CuSbS (Pnma)

CuSbS was modelled from CuSbSe (Pnma; itself a constructed crystal) by replacing Se by S.

How was it computed?
r2SCAN: meta-GGA DFT (our DFT code), gave the structure
HSE06: hybrid DFT (our DFT code), relaxed for itself
PBEsol: plane-wave DFT (our DFT code), relaxed for itself

Computing times, on virtual CPUs of a shared AMD EPYC server
Method | k-points | One run
r2SCAN (our DFT code) | 2×6×4 | 55 s on 1 CPU
PBEsol (our DFT code) | 2×6×4 | 26 s on 1 CPU
HSE06 (our DFT code) | 2×5×3 | 45 s on 2 CPUs
HISS (our DFT code) | 2×5×3 | 98 s on 2 CPUs
One run is the wall time to compute the 12-atom cell from scratch, at fixed geometry with those k-points, plus any analysis of its bands, orbitals and charges, which differs between methods. Semilocal runs correct the energies, forces and stresses of HSE06 (our DFT code) and HISS (our DFT code) for a coarse k-mesh, and a single run's time leaves them out.

Spin-orbit coupling is left out of the properties listed below, though the crystal holds Sb. The formation energy's elemental references include the S8 molecule. The HSE06 k-mesh is coarse, which can put its gap about 0.1 eV off.

Where are the atoms?
The crystal is orthorhombic (Pnma). Its primitive cell in POSCAR format:
CuSbS
1.0
11.9634 0 0
0 4.0025 0
0 0 5.635
Cu S Sb
4 4 4
Direct
0.187 0.25 0.0379
0.813 0.75 0.9621
0.313 0.75 0.5379
0.687 0.25 0.4621
0.3193 0.25 0.3303
0.6807 0.75 0.6697
0.1807 0.75 0.8303
0.8193 0.25 0.1697
0.0136 0.25 0.3223
0.9864 0.75 0.6777
0.4864 0.75 0.8223
0.5136 0.25 0.1777

What is known of its stability?
At 0 K, r2SCAN finds no imaginary vibration at the zone centre, though the machine-learned potential PET-OMAD-S finds a vibration that is very soft or unstable.

What does the calculation predict?
Property | r2SCAN | HSE06 | PBEsol
Band gap (eV) | 0.04 | 0.72 | 0.00
Formation energy (eV/atom) | −0.210 | −0.240 | −0.147
Volume per atom (Å³) | 22.49 | 22.89 | 21.83
Bulk modulus (GPa) | n/a | n/a | 66

The r2SCAN gap is so narrow that the bands may be crossed or inverted. Local-orbital BLYP in the program SIESTA disagrees on the volume per atom, giving 25.06 Å³. The hybrid HISS in our DFT code disagrees on the band gap, giving 1.04 eV. MS1 in the program VASP has no result, as its relaxation didn't settle in 14 steps.